Relaxed point defects in SrCrO4 (P21/c)

Each is one defect in a periodic cell, named by the atoms that it adds and removes. Nearby atoms may have rearranged, and its site needn't be the most stable one. Unless it was free, the lattice is the bulk crystal's, which may come from another functional.

N in place of one O atom (Cr12NO47Sr12, charge +1), loosely relaxed in r2SCAN:
72
Lattice="-6.7339 7.392 -0.0083 -1.6051 -7.392 -6.9051 -5.1288 -7.392 6.8969" pbc="T T T"
O -8.24 -1.192 -6.096
Cr -7.297 -2.441 -5.55
O -4.239 -7.331 -5.236
Sr -1.933 -6.253 -4.981
Cr -5.291 -6.135 -4.829
O -4.385 -4.863 -4.294
O -6.332 -2.005 -4.309
O -6.352 0.793 -3.782
O -6.319 -6.584 -3.638
O -8.863 -0.866 -3.295
O -4.049 -2.49 -2.658
O -2.072 -5.368 -2.617
O -4.1 -9.921 -2.493
O -8.843 -5.296 -2.534
Cr -3.133 -1.193 -2.224
Cr -9.878 -1.254 -2.064
Sr -6.502 -8.529 -1.998
Sr -11.276 -4.978 -1.859
Sr -6.548 -1.13 -1.924
O -6.791 -11.104 -1.797
O -6.765 -3.724 -1.783
O -4.186 0.004 -1.828
O -6.78 3.659 -1.826
O -4.168 -7.41 -1.718
Sr -4.434 -4.86 -1.598
Sr -4.431 2.539 -1.522
Cr -7.834 2.473 -1.391
Cr -7.81 -4.906 -1.319
O -2.136 -1.542 -0.976
O -8.789 -8.995 -0.831
O -6.905 -6.208 -0.842
O -8.943 -1.627 -0.779
O -6.928 1.206 -0.832
O -2.108 -4.416 -0.201
O -8.813 -11.823 -0.133
O -8.677 -4.429 -0.021
O -4.596 -2.947 0.139
O -4.673 4.506 0.155
O -11.409 -3.835 0.5
O -6.108 -8.824 0.585
O -4.657 -5.8 0.806
N -11.382 -5.176 0.815
O -6.55 -1.23 0.815
O -4.648 1.661 0.822
Cr -5.577 -2.461 1.346
O -9.456 -7.176 1.42
Cr -5.607 -10.066 1.494
Sr -2.283 -2.47 1.48
Sr -9.17 -9.855 1.556
O -9.327 0.029 1.614
Sr -8.819 -2.452 1.668
Sr -7.027 -6.163 1.826
O -6.713 3.74 1.777
O -6.582 -3.657 1.863
Sr -6.992 1.202 1.892
Cr -3.642 -6.17 2.025
Cr -10.399 -5.969 2.04
O -6.856 -10.916 2.067
O -9.454 2.514 2.486
O -11.324 -2.158 2.641
O -4.589 -1.984 2.553
O -9.437 -4.863 2.751
O -4.572 -6.594 3.311
O -7.316 -8.186 3.382
O -7.262 -0.759 3.592
O -7.18 -5.36 4.315
O -9.083 -2.521 4.335
Cr -8.203 -1.227 4.854
Sr -11.616 -1.166 5.021
O -9.28 -0.069 5.3
Cr -6.221 -4.91 5.556
O -5.288 -6.173 6.085

N in place of one O atom (Cr12NO47Sr12, charge +3), loosely relaxed in r2SCAN:
72
Lattice="-6.7339 7.392 -0.0083 -1.6051 -7.392 -6.9051 -5.1288 -7.392 6.8969" pbc="T T T"
O -8.325 -1.24 -6.064
Cr -7.3 -2.391 -5.448
O -4.357 -7.414 -5.121
Sr -2.18 -6.173 -5.052
O -8.242 -3.633 -4.95
Cr -5.375 -6.186 -4.753
O -4.429 -4.916 -4.256
O -6.59 0.972 -4.313
O -6.318 -1.856 -4.247
O -6.424 -6.585 -3.573
O -8.884 -0.783 -3.234
O -4.448 0.269 -2.796
O -4.151 -9.879 -2.61
O -2.05 -5.25 -2.637
O -4.132 -2.393 -2.585
Cr -3.267 -1.024 -2.487
O -8.844 -5.365 -2.252
Cr -9.929 -1.254 -2.059
Sr -6.516 -8.625 -1.981
Sr -6.715 -1.159 -1.83
O -6.772 3.757 -1.787
Sr -11.357 -4.877 -1.723
O -4.193 -7.417 -1.639
Sr -4.355 -4.856 -1.543
Cr -7.792 2.532 -1.41
O -6.987 -3.707 -1.344
Sr -4.423 2.67 -1.343
Cr -7.812 -5.062 -1.071
O -2.477 -0.94 -1.093
O -6.831 1.252 -0.966
O -6.742 -6.256 -0.872
O -8.83 -8.965 -0.809
O -8.998 -1.738 -0.801
O -8.848 -11.936 -0.16
O -2.035 -4.423 -0.163
O -4.593 -2.922 0.117
O -11.24 -3.339 0.305
O -4.658 4.536 0.271
O -8.732 -5.048 0.499
O -6.275 -8.695 0.601
N -9.713 -6.065 0.714
O -6.59 -1.244 0.791
O -4.457 -5.7 0.855
O -4.686 1.584 0.854
Cr -5.562 -9.99 1.337
Cr -5.638 -2.504 1.305
O -9.118 -7.098 1.401
Sr -9.063 -9.993 1.493
Sr -2.316 -2.521 1.581
O -9.242 0.022 1.617
O -6.652 -3.738 1.722
Sr -8.98 -2.471 1.675
O -6.748 -11.05 1.774
Sr -6.607 -6.329 1.899
Sr -6.979 1.176 1.871
Cr -3.489 -6.154 2.085
Cr -10.156 -6.172 2.619
O -11.403 -2.067 2.594
O -4.701 -2.079 2.562
O -9.262 2.468 2.614
O -9.724 -4.673 2.948
O -7.341 -8.434 3.184
O -4.496 -6.587 3.317
O -7.274 -0.748 3.607
O -7.188 -5.607 4.334
O -9.164 -2.453 4.385
Cr -8.227 -1.181 4.863
O -5.319 -3.774 4.992
Sr -11.555 -1.152 5.03
O -9.275 0.01 5.292
Cr -6.241 -5.011 5.529
O -5.179 -6.134 6.132

N in place of one O atom (Cr12NO47Sr12, charge +2, atomic moments summing to 0.9 μB), loosely relaxed in r2SCAN:
72
Lattice="-6.7339 7.392 -0.0083 -1.6051 -7.392 -6.9051 -5.1288 -7.392 6.8969" pbc="T T T"
O -8.34 -1.179 -6.018
Sr -4.231 -2.627 -5.468
Cr -7.382 -2.414 -5.488
O -4.302 -7.401 -5.244
Sr -2.082 -6.186 -4.954
Cr -5.354 -6.21 -4.831
O -4.441 -4.954 -4.263
O -6.345 -1.961 -4.307
O -6.294 0.882 -3.759
O -6.394 -6.677 -3.667
O -8.825 -0.752 -3.281
O -3.972 -2.581 -2.68
O -8.757 -5.287 -2.599
O -2.082 -5.329 -2.563
O -4.01 -9.888 -2.548
Cr -2.987 -1.325 -2.351
O -3.947 -0.006 -2.23
Cr -9.835 -1.202 -2.071
Sr -6.511 -8.536 -1.928
Sr -6.505 -1.13 -1.914
O -6.787 3.708 -1.879
O -6.708 -11.095 -1.654
O -4.168 -7.409 -1.683
O -6.762 -3.676 -1.72
Sr -11.093 -4.829 -1.637
Sr -4.433 -4.888 -1.536
Sr -4.397 2.533 -1.534
Cr -7.773 2.487 -1.388
Cr -7.816 -4.878 -1.331
O -2.144 -1.554 -0.988
O -8.851 -9.035 -0.863
O -6.786 1.232 -0.943
O -6.908 -6.16 -0.816
O -8.869 -1.589 -0.815
O -8.869 -11.922 -0.206
O -8.843 -4.431 -0.126
O -8.684 2.91 -0.098
O -4.488 -2.941 0.152
O -4.83 4.511 0.155
O -6.341 -8.593 0.709
O -6.468 -1.237 0.795
O -4.673 1.638 0.805
O -4.62 -5.769 0.855
N -11.365 -3.375 0.953
O -11.474 -4.828 1.05
O -9.638 -7.069 1.279
Cr -5.535 -2.503 1.326
O -9.269 0.046 1.535
Sr -2.328 -2.543 1.58
Sr -8.712 -2.399 1.577
O -6.576 -3.715 1.716
Cr -6.108 -9.765 1.819
Sr -6.939 -6.241 1.825
Sr -7.017 1.211 1.854
O -6.753 3.769 1.91
O -7.138 -11.009 1.986
Cr -10.41 -5.876 2.05
Cr -3.644 -6.256 2.067
O -11.102 -2.809 2.195
O -4.634 -2.092 2.615
O -9.542 2.415 2.693
O -9.311 -4.931 2.773
O -4.627 -6.924 3.197
O -6.973 -8.602 3.27
O -7.285 -0.783 3.556
O -6.956 -5.41 4.254
O -9.224 -2.423 4.328
Cr -8.237 -1.192 4.822
Sr -11.513 -1.16 5.188
O -9.226 0.032 5.302
Cr -6.131 -4.943 5.576
O -5.19 -6.171 6.171

N in place of one O atom (Cr12NO47Sr12, atomic moments summing to 0.7 μB), loosely relaxed in r2SCAN:
72
Lattice="-6.7339 7.392 -0.0083 -1.6051 -7.392 -6.9051 -5.1288 -7.392 6.8969" pbc="T T T"
O -8.15 -1.205 -6.079
Cr -7.25 -2.483 -5.543
O -4.19 -7.369 -5.219
Sr -1.856 -6.236 -5.024
Cr -5.256 -6.184 -4.81
O -4.362 -4.897 -4.283
O -6.291 -2.071 -4.287
O -6.259 -6.653 -3.608
O -6.286 0.77 -3.646
O -8.768 -0.725 -3.261
O -3.938 -9.898 -2.666
O -8.773 -5.335 -2.638
O -2.061 -5.314 -2.626
O -3.974 -2.509 -2.636
Cr -9.8 -1.226 -2.096
Cr -3.08 -1.226 -2.099
Sr -6.478 -8.586 -1.86
Sr -6.481 -1.163 -1.889
O -6.772 -11.161 -1.83
O -6.763 -3.726 -1.778
O -6.768 3.666 -1.784
O -4.144 -7.449 -1.666
Sr -11.143 -4.889 -1.654
O -4.143 -0.038 -1.694
Sr -4.427 -4.871 -1.573
Sr -4.428 2.519 -1.562
Cr -7.82 -4.921 -1.375
Cr -7.828 2.476 -1.379
O -8.835 -9.018 -0.841
O -6.92 -6.195 -0.835
O -8.864 -1.652 -0.827
O -2.117 -1.629 -0.843
O -6.929 1.194 -0.848
O -8.825 -11.829 -0.174
O -8.842 -4.456 -0.185
O -2.106 -4.454 -0.172
N -4.744 -10.316 0.117
O -4.617 -2.955 0.17
O -4.627 4.441 0.169
O -4.623 -5.774 0.828
O -11.351 -5.717 0.802
O -6.51 -1.183 0.808
O -4.618 1.607 0.839
O -6.575 -8.51 0.875
Cr -5.682 -9.803 1.415
Cr -5.632 -2.47 1.359
Sr -9.073 -9.919 1.552
O -9.354 -7.353 1.647
Sr -9.048 -2.538 1.592
Sr -2.313 -2.536 1.552
O -9.327 0.033 1.672
O -6.687 -11.062 1.769
O -6.704 -3.649 1.769
O -6.702 3.718 1.77
Sr -7.002 -6.199 1.885
Sr -6.98 1.153 1.871
Cr -10.397 -6.153 2.058
Cr -3.653 -6.168 2.081
O -9.481 -4.893 2.613
O -4.673 -2.068 2.618
O -11.355 -2.01 2.606
O -9.483 2.508 2.592
O -4.657 -6.609 3.296
O -7.193 -8.152 3.604
O -7.194 -0.78 3.598
O -7.211 -5.357 4.294
O -9.091 -2.524 4.291
Cr -8.198 -1.236 4.806
Sr -11.608 -1.165 4.998
O -9.26 -0.045 5.207
Cr -6.227 -4.939 5.53
O -5.342 -6.22 6.083
